Relaxed surfaces of MnB2 (P6/mmm)

Miller indices refer to the conventional cell with roughly a = 3.0 Å, c = 3.0 Å. A slab's termination, or an adsorbate's site, needn't be the most stable one. Unless it was free, the lattice is the bulk crystal's, which may come from another functional.

A (0001) slab (16 B and 8 Mn atoms, net moment 2.7 μB), relaxed in RPBE:
24
Lattice="3.018 0 0 0 5.2273 0 0 0 26.2314" pbc="T T F"
Mn 0 0 7.507
B 1.509 0.925 8.639
B 1.509 4.302 8.639
B 0 1.767 8.674
B 0 3.46 8.674
Mn 0 0 10.233
Mn 1.509 2.614 10.188
B 1.509 0.871 11.624
B 0 1.742 11.622
B 0 3.485 11.622
B 1.509 4.356 11.624
Mn 0 0 13.126
Mn 1.509 2.614 13.106
B 1.509 0.871 14.609
B 0 1.742 14.607
B 0 3.485 14.607
B 1.509 4.356 14.609
Mn 0 0 16.043
Mn 1.509 2.614 15.998
B 1.509 0.847 17.557
B 0 1.689 17.592
B 0 3.539 17.592
B 1.509 4.381 17.557
Mn 1.509 2.614 18.725

A (0001) slab with H added as an adsorbate (32 B, 1 H and 16 Mn atoms, net moment 4.6 μB), relaxed in RPBE with the first 26 atoms held:
49
Lattice="3.018 5.2273 0 -3.018 5.2273 0 0 0 26.2314" pbc="T T F"
Mn 0 0 6.257
Mn 0 5.227 6.257
B 0 1.767 7.424
B 0 3.46 7.424
B -1.509 4.302 7.389
B 1.509 4.302 7.389
B -1.509 6.152 7.389
B 1.509 6.152 7.389
B 0 6.994 7.424
B 0 8.688 7.424
Mn -1.509 2.614 8.938
Mn 1.509 2.614 8.938
Mn 0 0 8.983
Mn 0 5.227 8.983
B 0 1.742 10.372
B 0 3.485 10.372
B -1.509 4.356 10.374
B 1.509 4.356 10.374
B -1.509 6.099 10.374
B 1.509 6.099 10.374
B 0 6.97 10.372
B 0 8.712 10.372
Mn 0 0 11.876
Mn -1.509 2.614 11.856
Mn 1.509 2.614 11.856
Mn 0 5.227 11.876
B 0 1.742 13.364
B 0 3.485 13.364
B -1.511 4.356 13.371
B 1.511 4.356 13.371
B -1.507 6.099 13.371
B 1.507 6.099 13.371
B 0 6.971 13.373
B 0 8.711 13.373
Mn 0 0.016 14.819
Mn -1.49 2.614 14.792
Mn 1.489 2.614 14.793
Mn 0 5.212 14.819
B -1.502 4.38 16.327
B 1.502 4.38 16.327
B -1.516 6.075 16.327
B 1.516 6.075 16.327
B 0 6.909 16.273
B 0 8.773 16.273
B 0 1.704 16.431
B 0 3.523 16.431
Mn -1.397 7.841 17.518
Mn 1.398 7.841 17.518
H 0 7.841 18.634

A (0001) slab with N added as an adsorbate (32 B, 16 Mn and 1 N atoms, net moment 2.2 μB), relaxed in RPBE with the first 26 atoms held:
49
Lattice="3.018 5.2273 0 -3.018 5.2273 0 0 0 26.2314" pbc="T T F"
Mn 0 0 6.257
Mn 0 5.227 6.257
B 0 1.767 7.424
B 0 3.46 7.424
B -1.509 4.302 7.389
B 1.509 4.302 7.389
B -1.509 6.152 7.389
B 1.509 6.152 7.389
B 0 6.994 7.424
B 0 8.688 7.424
Mn -1.509 2.614 8.938
Mn 1.509 2.614 8.938
Mn 0 0 8.983
Mn 0 5.227 8.983
B 0 1.742 10.372
B 0 3.485 10.372
B -1.509 4.356 10.374
B 1.509 4.356 10.374
B -1.509 6.099 10.374
B 1.509 6.099 10.374
B 0 6.97 10.372
B 0 8.712 10.372
Mn 0 0 11.876
Mn -1.509 2.614 11.856
Mn 1.509 2.614 11.856
Mn 0 5.227 11.876
B -0.002 1.741 13.36
B -0.002 3.486 13.36
B -1.509 4.358 13.365
B 1.509 4.355 13.362
B -1.509 6.099 13.362
B 1.509 6.096 13.365
B 0.002 6.968 13.36
B 0.002 8.714 13.36
Mn 1.509 2.613 14.73
Mn 0 0 14.807
Mn -1.509 2.614 14.754
Mn 0 5.227 14.807
B -1.509 4.381 16.318
B 1.509 4.373 16.331
B -1.509 6.082 16.331
B 1.509 6.073 16.318
B -0.001 1.697 16.354
B -0.001 3.53 16.353
B 0.001 6.924 16.354
B 0.001 8.758 16.353
Mn -1.509 2.614 17.513
Mn 1.509 2.615 17.506
N 1.509 2.615 19.049

A (0001) slab (32 B and 16 Mn atoms, net moment 5.2 μB), relaxed in RPBE with the first 26 atoms held:
48
Lattice="3.018 5.2273 0 -3.018 5.2273 0 0 0 26.2314" pbc="T T F"
Mn 0 0 6.257
Mn 0 5.227 6.257
B 0 1.767 7.424
B 0 3.46 7.424
B -1.509 4.302 7.389
B 1.509 4.302 7.389
B -1.509 6.152 7.389
B 1.509 6.152 7.389
B 0 6.994 7.424
B 0 8.688 7.424
Mn -1.509 2.614 8.938
Mn 1.509 2.614 8.938
Mn 0 0 8.983
Mn 0 5.227 8.983
B 0 1.742 10.372
B 0 3.485 10.372
B -1.509 4.356 10.374
B 1.509 4.356 10.374
B -1.509 6.099 10.374
B 1.509 6.099 10.374
B 0 6.97 10.372
B 0 8.712 10.372
Mn 0 0 11.876
Mn -1.509 2.614 11.856
Mn 1.509 2.614 11.856
Mn 0 5.227 11.876
B 0 1.743 13.358
B 0 3.485 13.358
B -1.509 4.356 13.36
B 1.509 4.356 13.36
B -1.509 6.098 13.36
B 1.509 6.098 13.36
B 0 6.97 13.358
B 0 8.712 13.358
Mn 0 0 14.799
Mn -1.509 2.614 14.755
Mn 1.509 2.613 14.754
Mn 0 5.227 14.799
B 0 1.688 16.348
B 0 3.539 16.347
B -1.509 4.38 16.314
B 1.509 4.381 16.314
B -1.509 6.074 16.314
B 1.509 6.074 16.314
B 0 6.916 16.348
B 0 8.766 16.347
Mn -1.509 2.614 17.481
Mn 1.509 2.615 17.479
